Relaxed structures from a DFT study of the Σ77 (645)[11-2] symmetric tilt grain boundary in CsCl-type IrAl

They can include metastable forms and reference structures, such as a clean host or a free molecule. Learned potentials proposed many of the starting structures, and made any amorphous part.

One form of the boundary (70 Al and 70 Ir atoms), relaxed in r2SCAN:
140
Lattice="7.3328 0 0 1.2221 10.7242 0 0 0 24.8217" pbc="T T T"
Ir 4.864 6.508 0.11
Al 6.082 0.107 0.278
Ir 1.185 4.437 0.42
Al 3.644 8.739 0.639
Ir 4.859 2.34 0.72
Al 7.305 6.667 0.969
Ir 1.195 0.228 1.118
Al 3.612 4.56 1.298
Ir 6.077 8.875 1.476
Al 7.319 2.458 1.64
Ir 2.414 6.802 1.802
Al 3.64 0.377 1.932
Ir 6.081 4.688 2.036
Ir 2.411 2.601 2.418
Al 1.19 9.037 2.359
Ir 6.079 0.528 2.788
Al 4.845 6.922 2.758
Al 1.204 4.806 3.036
Al 4.873 2.746 3.217
Ir 3.665 9.132 3.179
Ir 7.291 7.071 3.482
Al 1.165 0.671 3.787
Ir 3.605 4.961 3.808
Al 6.067 9.268 4.143
Ir 7.353 2.865 4.167
Ir 3.638 0.845 4.345
Al 2.418 7.17 4.327
Al 6.092 5.118 4.424
Ir 1.158 9.433 4.83
Al 2.339 2.987 5.631
Ir 4.899 3.186 5.619
Ir 1.16 5.288 5.616
Ir 4.854 7.278 5.562
Al 6.175 0.923 5.669
Al 3.59 9.68 5.655
Al 6.131 5.156 6.804
Ir 3.704 0.852 6.914
Al 2.436 7.284 6.889
Al 6.297 9.321 7.021
Ir 7.396 2.879 7.066
Ir 3.646 5.016 7.413
Al 1.228 0.693 7.525
Ir 7.36 7.126 7.757
Al 4.922 2.78 8.027
Ir 3.744 9.193 8.083
Al 1.253 4.85 8.192
Ir 6.165 0.545 8.441
Al 4.906 6.986 8.453
Ir 2.468 2.652 8.819
Al 1.279 9.097 8.778
Ir 6.126 4.735 9.194
Al 3.72 0.421 9.325
Ir 2.479 6.861 9.42
Al 7.367 2.507 9.593
Ir 6.174 8.923 9.763
Al 3.666 4.623 9.928
Ir 1.257 0.284 10.139
Al 7.372 6.726 10.259
Ir 4.915 2.403 10.538
Al 3.72 8.792 10.6
Ir 1.241 4.492 10.806
Al 6.147 0.156 10.962
Ir 4.921 6.571 11.125
Al 2.465 2.261 11.32
Ir 1.265 8.663 11.47
Al 6.137 4.347 11.699
Ir 3.699 0.024 11.828
Al 2.475 6.439 11.939
Ir 7.366 2.118 12.18
Al 6.158 8.518 12.32
Ir 3.691 4.216 12.521
Al 2.473 10.617 12.689
Ir 7.37 6.287 12.831
Al 4.91 1.985 13.05
Ir 3.696 8.384 13.131
Al 1.25 4.057 13.38
Ir 7.36 10.496 13.529
Al 4.943 6.164 13.709
Ir 2.478 1.849 13.886
Al 1.236 8.266 14.05
Ir 6.141 3.923 14.213
Al 4.915 10.348 14.343
Ir 2.474 6.037 14.447
Al 7.365 1.688 14.77
Ir 6.144 8.123 14.829
Al 3.71 3.802 15.169
Ir 2.476 10.197 15.199
Al 7.351 5.918 15.447
Ir 4.89 1.592 15.59
Al 3.682 7.978 15.628
Ir 1.264 3.654 15.892
Ir 4.95 5.763 16.219
Al 7.39 10.053 16.198
Al 2.488 1.456 16.554
Ir 1.202 7.86 16.578
Al 6.137 3.555 16.738
Al 2.463 5.606 16.835
Ir 4.917 9.879 16.756
Ir 7.397 1.291 17.241
Ir 3.701 3.447 17.973
Ir 7.395 5.436 18.027
Ir 3.656 7.538 18.03
Al 6.216 7.737 18.042
Al 4.965 1.044 18.066
Al 2.38 9.802 18.08
Al 2.424 5.568 19.215
Al 6.119 3.44 19.3
Ir 4.851 9.872 19.325
Al 2.258 1.403 19.432
Ir 1.158 7.846 19.477
Ir 4.909 5.708 19.824
Al 7.327 10.032 19.936
Ir 1.194 3.598 20.168
Al 3.633 7.945 20.438
Ir 4.811 1.531 20.494
Al 7.302 5.874 20.603
Al 3.649 3.739 20.864
Ir 2.39 10.179 20.852
Al 7.276 1.627 21.189
Ir 6.087 8.072 21.229
Ir 2.429 5.989 21.605
Al 4.835 10.304 21.735
Ir 6.076 3.863 21.831
Al 1.188 8.217 22.004
Ir 2.381 1.801 22.174
Al 4.889 6.101 22.339
Ir 7.298 10.44 22.55
Al 1.183 3.999 22.67
Ir 3.64 8.321 22.949
Al 4.835 1.932 23.011
Ir 7.314 6.232 23.217
Al 2.408 10.568 23.373
Ir 3.633 4.153 23.535
Al 6.09 8.463 23.731
Ir 7.289 2.061 23.88
Al 2.418 6.377 24.109
Ir 4.856 10.7 24.239
Al 6.08 4.285 24.35
Ir 1.189 8.606 24.591
Al 2.397 2.207 24.731

One form of the boundary (70 Al and 70 Ir atoms), relaxed in r2SCAN:
140
Lattice="7.3328 0 0 1.2221 10.7242 0 0 0 24.8438" pbc="T T T"
Ir 6.165 8.575 0.082
Al 7.389 2.125 0.246
Ir 2.498 6.472 0.456
Al 3.718 0.059 0.611
Ir 6.157 4.364 0.724
Al 1.273 8.715 0.965
Ir 2.497 2.269 1.103
Al 4.939 6.614 1.276
Ir 6.162 0.192 1.467
Al 1.27 4.494 1.619
Ir 3.715 8.853 1.786
Al 4.951 2.4 1.921
Ir 7.382 6.759 2.086
Al 1.265 0.334 2.368
Ir 3.714 4.622 2.438
Al 6.171 8.972 2.711
Ir 7.409 2.534 2.807
Al 2.493 6.872 2.994
Ir 3.719 0.459 3.138
Al 6.174 4.765 3.178
Ir 1.272 9.099 3.491
Al 2.476 2.693 3.781
Ir 4.938 7.022 3.755
Ir 1.275 4.905 4.124
Al 6.175 0.548 4.153
Ir 4.964 2.792 4.399
Al 3.724 9.21 4.351
Al 7.402 7.213 4.766
Ir 1.244 0.729 4.932
Al 3.642 5.064 5.022
Ir 6.17 9.33 5.301
Al 7.487 2.944 5.488
Ir 6.139 5.214 5.528
Ir 2.494 7.273 5.47
Al 3.677 0.917 5.597
Ir 6.061 1.006 6.82
Al 4.813 3.294 6.769
Al 1.158 5.324 6.784
Al 4.945 7.31 6.776
Ir 3.668 9.587 6.811
Al 1.101 9.337 6.87
Ir 2.305 2.939 7.34
Al 3.615 0.753 8.065
Ir 6.029 5.134 8.054
Ir 2.425 7.216 8.122
Al 7.269 2.838 8.249
Ir 6.118 9.238 8.326
Al 3.542 4.974 8.519
Ir 1.129 0.591 8.758
Al 7.332 7.116 8.839
Ir 4.831 2.683 9.176
Al 3.644 9.115 9.271
Al 6.072 0.442 9.501
Ir 1.178 4.817 9.466
Ir 4.849 6.917 9.848
Al 2.352 2.566 9.883
Ir 1.175 8.986 10.138
Al 6.065 4.663 10.41
Ir 3.62 0.343 10.507
Al 2.409 6.772 10.603
Ir 7.274 2.43 10.82
Al 6.078 8.854 10.916
Ir 3.61 4.516 11.15
Al 1.155 0.213 11.283
Ir 7.3 6.629 11.502
Al 4.836 2.294 11.686
Ir 3.614 8.74 11.832
Al 1.173 4.381 11.984
Ir 6.058 0.08 12.169
Al 4.845 6.504 12.323
Ir 2.39 2.149 12.503
Al 1.166 8.599 12.668
Ir 6.057 4.253 12.878
Al 4.837 10.665 13.033
Ir 2.397 6.36 13.146
Al 7.282 2.009 13.386
Ir 6.058 8.455 13.525
Al 3.616 4.11 13.698
Ir 2.393 10.533 13.889
Al 7.285 6.23 14.041
Ir 4.839 1.871 14.208
Al 3.604 8.325 14.343
Ir 1.173 3.965 14.508
Al 7.29 10.39 14.79
Ir 4.841 6.102 14.86
Al 2.384 1.752 15.133
Ir 1.146 8.19 15.229
Al 6.061 3.852 15.416
Al 2.381 5.959 15.6
Ir 4.836 10.265 15.56
Ir 7.283 1.625 15.913
Ir 3.616 3.702 16.176
Al 6.079 8.031 16.203
Ir 7.28 5.819 16.546
Al 2.38 10.176 16.575
Al 4.831 1.514 16.773
Ir 3.591 7.932 16.821
Al 1.153 3.511 17.188
Al 4.913 5.66 17.444
Ir 7.311 9.995 17.354
Ir 2.385 1.394 17.723
Ir 6.061 3.451 17.892
Ir 2.416 5.51 17.949
Al 1.067 7.78 17.91
Al 4.878 9.807 18.019
Ir 4.887 1.138 19.233
Al 3.61 3.414 19.198
Al 7.397 5.4 19.206
Al 3.742 7.43 19.191
Ir 2.494 9.718 19.242
Al 7.454 1.387 19.292
Ir 6.25 7.785 19.762
Ir 6.13 3.508 20.544
Ir 2.526 5.59 20.476
Al 4.94 9.971 20.487
Ir 2.437 1.486 20.748
Al 1.286 7.886 20.671
Al 5.013 5.751 20.941
Ir 7.425 10.133 21.179
Al 1.223 3.608 21.261
Ir 3.724 8.041 21.598
Al 4.911 1.61 21.693
Ir 7.377 5.908 21.888
Al 2.483 10.282 21.923
Ir 3.706 3.807 22.27
Al 6.203 8.158 22.305
Ir 7.38 1.738 22.56
Al 2.49 6.061 22.832
Ir 4.935 10.381 22.929
Al 6.146 3.952 23.025
Ir 1.281 8.295 23.242
Al 2.477 1.871 23.338
Ir 4.945 6.209 23.572
Al 7.4 10.511 23.705
Ir 1.255 4.095 23.924
Al 3.719 8.43 24.108
Ir 4.941 1.984 24.254
Al 7.382 6.343 24.406
Ir 2.497 10.644 24.59
Al 3.71 4.22 24.745

One form of the boundary (70 Al and 70 Ir atoms), relaxed in r2SCAN:
140
Lattice="7.3328 0 0 1.2221 10.7242 0 0 0 24.8711" pbc="T T T"
Ir 5.49 9.791 0.041
Al 6.72 3.362 0.223
Ir 1.817 7.697 0.32
Al 3.041 1.27 0.487
Ir 5.484 5.583 0.714
Al 7.928 9.924 0.921
Ir 1.845 3.485 1.043
Al 4.269 7.834 1.269
Ir 5.483 1.424 1.372
Al 7.944 5.728 1.517
Ir 3.043 10.044 1.719
Ir 6.703 7.962 2.032
Al 4.258 3.659 2.067
Al 0.576 1.52 2.35
Ir 3.056 5.859 2.395
Ir 6.719 3.771 2.736
Al 5.5 10.141 2.667
Al 1.845 8.111 2.82
Ir 3.004 1.63 2.973
Al 5.438 6.014 3.328
Ir 7.937 10.317 3.447
Al 1.806 3.97 3.621
Ir 4.286 8.217 3.814
Al 5.557 1.838 3.878
Ir 7.911 6.198 3.935
Al 3.046 10.508 4.637
Ir 4.325 0.009 5.198
Ir 0.573 2.063 5.221
Al 3.201 2.336 5.181
Al 6.619 4.367 5.221
Al 3.104 6.241 5.192
Al 6.562 8.33 5.192
Ir 1.765 8.451 5.223
Ir 4.295 4.202 6.218
Al 5.552 1.885 6.547
Ir 7.957 6.258 6.536
Ir 4.279 8.337 6.639
Al 1.806 4.018 6.783
Ir 7.941 10.36 6.981
Al 5.493 6.211 7.108
Ir 3.042 1.715 7.464
Al 1.879 8.209 7.634
Ir 6.764 3.833 7.724
Al 5.522 10.218 7.75
Al 0.607 1.562 8.038
Ir 3.06 5.978 8.116
Ir 6.736 8.041 8.436
Al 4.274 3.704 8.599
Ir 3.084 10.133 8.751
Al 7.96 5.801 8.945
Ir 5.514 1.488 9.077
Al 4.297 7.92 9.196
Ir 1.839 3.559 9.414
Al 7.967 10.003 9.513
Ir 5.515 5.666 9.756
Al 3.063 1.344 9.953
Ir 1.839 7.772 10.137
Al 6.74 3.432 10.234
Ir 5.526 9.87 10.414
Al 3.065 5.535 10.595
Ir 0.618 1.211 10.756
Al 6.723 7.639 10.93
Ir 4.289 3.307 11.129
Al 3.072 9.725 11.248
Ir 0.622 5.401 11.454
Al 5.517 1.071 11.631
Ir 4.28 7.493 11.788
Al 1.849 3.164 11.968
Ir 7.965 9.583 12.133
Al 5.508 5.275 12.311
Ir 3.065 0.933 12.477
Al 1.835 7.362 12.659
Ir 6.738 3.028 12.756
Al 5.514 9.454 12.922
Ir 3.07 5.141 13.15
Al 0.626 0.8 13.357
Ir 6.71 7.239 13.478
Al 4.286 2.89 13.704
Ir 3.072 9.301 13.808
Al 0.611 4.996 13.952
Ir 5.512 0.681 14.155
Ir 1.852 2.762 14.468
Al 4.297 7.066 14.502
Ir 5.499 4.865 14.831
Al 7.979 9.204 14.785
Al 3.055 0.583 15.103
Ir 1.836 6.953 15.172
Al 6.71 2.613 15.255
Ir 5.551 9.094 15.409
Al 3.116 4.71 15.764
Ir 0.618 0.408 15.883
Al 6.749 6.754 16.056
Ir 4.269 2.507 16.249
Al 2.998 8.886 16.313
Ir 0.644 4.526 16.371
Al 5.509 0.216 17.073
Al 1.993 2.394 17.628
Al 5.451 4.483 17.628
Al 5.354 8.388 17.617
Ir 4.23 10.715 17.633
Ir 6.79 2.273 17.659
Al 1.936 6.357 17.657
Ir 7.982 8.661 17.656
Ir 4.26 6.522 18.654
Ir 0.598 4.466 18.971
Al 3.003 8.839 18.982
Ir 4.276 2.387 19.074
Al 6.749 6.706 19.219
Ir 0.613 0.364 19.416
Al 3.062 4.513 19.543
Ir 5.513 9.009 19.9
Al 6.676 2.516 20.069
Al 3.033 0.506 20.186
Ir 1.791 6.892 20.159
Al 7.948 9.162 20.474
Ir 5.495 4.746 20.551
Ir 1.819 2.683 20.871
Al 4.281 7.02 21.034
Ir 5.471 0.591 21.186
Al 0.595 4.923 21.38
Ir 3.041 9.236 21.513
Al 4.258 2.804 21.631
Ir 6.716 7.165 21.85
Al 0.588 0.721 21.949
Ir 3.04 5.058 22.192
Al 5.492 9.38 22.389
Ir 6.716 2.952 22.573
Al 1.815 7.292 22.67
Ir 3.028 0.854 22.85
Al 5.49 5.189 23.031
Ir 7.937 9.513 23.191
Al 1.832 3.085 23.366
Ir 4.266 7.417 23.565
Al 5.483 1 23.684
Ir 7.933 5.323 23.889
Al 3.037 9.653 24.067
Ir 4.275 3.231 24.223
Al 6.706 7.56 24.403
Ir 0.59 1.141 24.568
Al 3.047 5.449 24.746

The cleaved cell (70 Al and 70 Ir atoms), relaxed in r2SCAN:
140
Lattice="7.3328 0 0 1.2221 10.7242 0 0 0 37.8217" pbc="T T F"
Al 6.131 5.2 7.037
Ir 3.704 0.645 7.275
Al 2.485 7.27 7.307
Al 6.207 9.26 7.506
Ir 7.268 2.947 7.576
Al 1.239 0.701 7.824
Ir 3.72 5.049 7.87
Al 4.851 2.744 8.106
Ir 7.388 7.104 8.134
Al 1.257 4.87 8.418
Ir 3.696 9.197 8.438
Ir 6.167 0.54 8.765
Al 4.923 7.021 8.753
Ir 2.456 2.689 9.103
Al 1.266 9.109 9.081
Ir 6.14 4.757 9.538
Al 3.699 0.466 9.638
Ir 2.476 6.852 9.828
Al 7.351 2.522 9.957
Ir 6.156 8.929 10.159
Al 3.69 4.62 10.289
Ir 1.24 0.307 10.493
Al 7.369 6.715 10.602
Ir 4.912 2.415 10.835
Al 3.699 8.808 10.907
Ir 1.249 4.494 11.158
Al 6.134 0.174 11.266
Ir 4.923 6.579 11.483
Al 2.46 2.27 11.613
Ir 1.25 8.675 11.823
Al 6.137 4.356 12.013
Ir 3.687 0.042 12.168
Al 2.474 6.444 12.288
Ir 7.354 2.131 12.53
Al 6.147 8.529 12.669
Ir 3.691 4.218 12.867
Al 2.463 10.631 13.013
Ir 7.37 6.296 13.18
Al 4.902 1.996 13.353
Ir 3.686 8.4 13.467
Al 1.244 4.065 13.705
Ir 7.35 10.511 13.866
Al 4.939 6.172 14.04
Ir 2.47 1.863 14.221
Al 1.229 8.277 14.379
Ir 6.135 3.933 14.549
Al 4.906 10.361 14.67
Ir 2.473 6.045 14.788
Al 7.357 1.701 15.099
Ir 6.136 8.134 15.17
Al 3.706 3.81 15.497
Ir 2.466 10.208 15.534
Al 7.345 5.923 15.775
Ir 4.883 1.602 15.919
Al 3.674 7.988 15.954
Ir 1.258 3.662 16.231
Al 7.383 10.061 16.519
Ir 4.946 5.772 16.558
Al 2.481 1.465 16.874
Ir 1.199 7.863 16.91
Al 6.129 3.562 17.067
Ir 4.908 9.886 17.088
Al 2.462 5.608 17.169
Ir 7.387 1.299 17.576
Ir 3.678 3.437 18.318
Al 4.956 1.054 18.39
Ir 7.396 5.441 18.361
Ir 3.654 7.543 18.357
Al 6.215 7.74 18.361
Al 2.384 9.808 18.401
Al 2.425 5.576 19.547
Al 6.116 3.449 19.633
Ir 4.858 9.875 19.653
Al 2.272 1.409 19.754
Ir 1.158 7.85 19.798
Ir 4.911 5.714 20.15
Al 7.335 10.042 20.25
Ir 1.196 3.601 20.485
Ir 4.816 1.537 20.821
Al 3.635 7.948 20.76
Al 7.306 5.879 20.937
Al 3.654 3.745 21.199
Ir 2.395 10.186 21.165
Al 7.28 1.634 21.519
Ir 6.092 8.078 21.55
Ir 2.434 5.992 21.935
Al 4.841 10.311 22.065
Ir 6.082 3.869 22.167
Al 1.191 8.22 22.323
Ir 2.385 1.808 22.492
Al 4.898 6.103 22.661
Ir 7.304 10.449 22.86
Al 1.187 4.002 22.994
Al 4.841 1.942 23.349
Ir 3.646 8.328 23.258
Ir 7.32 6.233 23.548
Al 2.416 10.576 23.695
Ir 3.641 4.158 23.868
Al 6.098 8.47 24.049
Ir 7.29 2.07 24.203
Al 2.422 6.38 24.444
Ir 4.867 10.713 24.559
Al 6.083 4.287 24.724
Ir 1.198 8.61 24.888
Al 2.405 2.203 25.047
Ir 4.875 6.513 25.232
Al 6.094 0.113 25.404
Ir 1.194 4.428 25.56
Al 3.651 8.747 25.755
Ir 4.853 2.335 25.89
Al 7.31 6.665 26.142
Ir 1.205 0.244 26.24
Al 3.637 4.561 26.463
Ir 6.092 8.892 26.583
Al 7.308 2.464 26.788
Ir 2.427 6.803 26.937
Al 3.651 0.382 27.149
Ir 6.087 4.702 27.243
Al 1.203 9.011 27.458
Ir 2.418 2.593 27.573
Al 4.87 6.916 27.801
Ir 6.097 0.508 27.902
Al 1.198 4.833 28.119
Ir 3.658 9.156 28.218
Al 4.878 2.751 28.429
Ir 7.3 7.076 28.648
Al 1.215 0.676 28.969
Ir 3.649 4.962 28.951
Ir 7.346 2.834 29.273
Al 6.103 9.273 29.337
Ir 3.657 0.76 29.629
Al 2.373 7.142 29.642
Al 6.08 5.104 29.938
Ir 1.231 9.438 29.875
Al 2.442 2.947 30.243
Ir 4.786 7.361 30.185
Al 6.147 0.897 30.499
Ir 1.197 5.088 30.486
Al 3.628 9.593 30.717
Ir 4.91 3.033 30.785

The cleaved cell (70 Al and 70 Ir atoms), relaxed in r2SCAN:
140
Lattice="7.3328 0 0 1.2221 10.7242 0 0 0 37.8217" pbc="T T F"
Ir 1.304 5.271 6.754
Al 2.46 3.046 6.992
Al 6.171 5.146 7.271
Ir 3.617 0.84 7.637
Al 2.522 7.289 7.559
Ir 7.397 2.901 7.923
Al 6.149 9.313 7.925
Ir 3.754 5.005 8.136
Al 1.205 0.615 8.159
Al 4.936 2.771 8.453
Ir 7.37 7.127 8.471
Ir 3.702 9.164 8.802
Ir 6.172 0.561 9.131
Al 1.255 4.838 9.058
Al 4.945 6.993 9.111
Al 1.261 9.094 9.437
Ir 2.489 2.635 9.584
Ir 6.121 4.731 9.879
Al 3.721 0.417 10.004
Ir 2.497 6.842 10.183
Al 7.356 2.504 10.342
Ir 6.172 8.924 10.521
Al 3.702 4.613 10.632
Ir 1.257 0.295 10.868
Al 7.374 6.707 10.952
Ir 4.911 2.393 11.22
Al 3.712 8.799 11.277
Al 6.15 0.161 11.637
Ir 1.257 4.465 11.559
Ir 4.935 6.568 11.85
Al 2.475 2.238 12.067
Ir 1.26 8.661 12.192
Al 6.138 4.339 12.374
Ir 3.705 0.017 12.543
Al 2.484 6.437 12.654
Ir 7.36 2.114 12.913
Al 6.161 8.51 13.04
Ir 3.699 4.209 13.24
Al 2.472 10.612 13.389
Ir 7.379 6.277 13.546
Al 4.911 1.982 13.734
Ir 3.697 8.383 13.837
Al 1.253 4.047 14.107
Ir 7.36 10.495 14.242
Al 4.949 6.159 14.412
Ir 2.48 1.841 14.613
Al 1.237 8.262 14.751
Ir 6.141 3.921 14.923
Al 4.918 10.341 15.047
Ir 2.481 6.032 15.16
Al 7.362 1.686 15.48
Ir 6.145 8.118 15.542
Al 3.713 3.798 15.875
Ir 2.476 10.193 15.912
Al 7.352 5.91 16.15
Ir 4.89 1.589 16.298
Al 3.682 7.975 16.329
Ir 1.264 3.648 16.616
Ir 4.95 5.762 16.931
Al 7.389 10.048 16.896
Al 2.489 1.451 17.265
Ir 1.203 7.852 17.282
Al 6.133 3.552 17.445
Al 2.465 5.602 17.545
Ir 4.918 9.872 17.465
Ir 7.392 1.286 17.949
Ir 3.681 3.435 18.69
Ir 7.393 5.438 18.736
Ir 3.653 7.539 18.733
Al 6.214 7.735 18.742
Al 4.962 1.049 18.766
Al 2.384 9.803 18.777
Al 2.42 5.574 19.924
Al 6.11 3.456 20.012
Ir 4.847 9.88 20.029
Al 2.264 1.418 20.143
Ir 1.152 7.85 20.173
Ir 4.906 5.717 20.526
Al 7.327 10.043 20.624
Ir 1.189 3.61 20.871
Al 3.626 7.952 21.135
Ir 4.805 1.544 21.191
Al 7.298 5.883 21.315
Ir 2.385 10.192 21.541
Al 3.646 3.753 21.582
Al 7.27 1.642 21.896
Ir 6.08 8.083 21.923
Ir 2.425 5.999 22.311
Al 4.826 10.321 22.441
Ir 6.075 3.877 22.541
Al 1.181 8.227 22.696
Ir 2.372 1.821 22.872
Al 4.887 6.108 23.038
Ir 7.29 10.455 23.229
Al 1.181 4.015 23.393
Ir 3.633 8.335 23.632
Al 4.826 1.949 23.712
Ir 7.31 6.245 23.924
Al 2.403 10.586 24.071
Ir 3.634 4.164 24.244
Al 6.079 8.481 24.423
Ir 7.279 2.077 24.572
Al 2.414 6.383 24.826
Ir 3.62 0.007 24.93
Al 6.082 4.299 25.091
Ir 1.182 8.618 25.258
Al 2.384 2.225 25.464
Ir 4.866 6.517 25.609
Al 6.074 0.117 25.759
Ir 1.194 4.445 25.955
Al 3.632 8.747 26.128
Ir 4.841 2.345 26.245
Al 7.31 6.682 26.523
Ir 1.183 0.252 26.618
Al 3.625 4.576 26.854
Ir 6.067 8.902 26.948
Al 7.295 2.476 27.141
Ir 2.409 6.804 27.314
Al 3.62 0.405 27.532
Ir 6.117 4.731 27.587
Al 1.194 9.011 27.82
Ir 2.364 2.62 28
Ir 6.081 0.486 28.243
Al 4.854 6.919 28.17
Ir 3.645 9.169 28.581
Al 4.839 2.759 28.687
Al 1.223 4.841 28.759
Ir 7.331 7.062 29.038
Ir 3.661 4.984 29.325
Al 1.23 0.735 29.362
Ir 7.207 2.877 29.58
Al 6.091 9.288 29.702
Ir 3.694 0.775 30.016
Al 2.389 7.129 29.992
Ir 1.238 9.449 30.231
Al 6.108 5.123 30.252
Ir 4.808 7.353 30.549
Al 6.151 0.902 30.837
Ir 4.772 3.021 30.985
Al 3.647 9.55 31.067
